Relaxed point defects in MnCuAs (Pnma)

Each is one defect in a periodic cell, named by the atoms that it adds and removes. Nearby atoms may have rearranged, and its site needn't be the most stable one. Unless it was free, the lattice is the bulk crystal's, which may come from another functional.

One interstitial Cl atom (As24ClCu24Mn24, net moment 0.3 μB), relaxed in r2SCAN with the lattice free:
73
Lattice="-6.4127 0.1559 7.2923 13.1381 0.3884 0.1438 13.2089 11.4359 -14.3927" pbc="T T T"
Cu 22.617 11.412 -13.392
As 25.042 11.35 -12.903
As 14.925 10.596 -11.771
As 21.408 10.934 -11.419
Cu 18.875 10.682 -11.092
Cu 12.633 10.695 -10.762
Cu 13.808 8.495 -10.492
Cu 20.551 8.944 -10.264
As 18.095 8.471 -10.211
As 11.367 8.659 -9.972
Mn 16.058 9.983 -9.755
Mn 9.794 10.72 -9.486
Mn 19.517 7.122 -8.372
As 14.553 8.575 -8.166
Mn 13.409 10.899 -8.166
Cu 17.017 8.04 -8.055
As 8.12 8.813 -8.079
Mn 19.785 11.365 -7.932
Cl 17.259 10.326 -7.834
Cu 10.607 8.701 -7.662
Cu 8.988 6.799 -6.89
Cu 9.373 10.707 -6.772
Cu 15.455 6.861 -6.613
As 11.457 6.729 -6.403
As 11.786 10.692 -6.177
As 18.124 7.23 -6.126
Mn 6.794 4.913 -5.949
Mn 13.288 8.61 -5.916
Mn 6.801 8.825 -5.837
Mn 10.186 8.655 -4.962
Mn 10.144 4.84 -4.827
Mn 16.743 5.27 -4.738
Mn 16.643 9.084 -4.651
As 8.232 6.785 -4.578
As 14.796 7.093 -4.327
Cu 12.294 6.672 -4.143
Cu 5.781 6.808 -3.952
Cu 7.391 4.886 -3.134
Cu 13.958 5.132 -3.028
As 4.94 4.886 -2.665
As 11.474 4.955 -2.593
Mn 9.517 6.699 -2.434
Mn 3.113 2.979 -2.28
Mn 3.111 6.841 -2.314
Mn 9.702 2.971 -2.218
Mn 6.365 6.88 -1.263
Mn 6.417 3.091 -1.111
Mn 12.986 3.338 -1.111
As 1.689 4.952 -0.867
As 1.78 1.161 -0.802
As 8.26 5.05 -0.793
As 8.271 1.334 -0.681
Cu 4.139 4.95 -0.359
Cu 10.759 5.444 -0.278
Cu 4.229 1.147 -0.234
Cu 10.912 1.635 -0.215
Cu 2.651 3.071 0.562
Cu 9.301 3.357 0.625
As 5.109 3.105 1.089
As 11.751 3.556 1.139
Mn 0.512 1.301 1.447
Mn 6.978 5.05 1.412
Mn 6.853 1.17 1.475
Mn 3.711 1.082 2.574
Mn 10.45 1.721 2.715
As 1.912 3.086 2.895
As 8.511 3.446 2.93
Cu -0.523 3.083 3.362
Cu 6.053 3.206 3.376
Cu 1.188 1.086 4.248
Cu 7.72 1.537 4.301
As 5.223 1.319 4.702
As -1.378 1.23 4.771
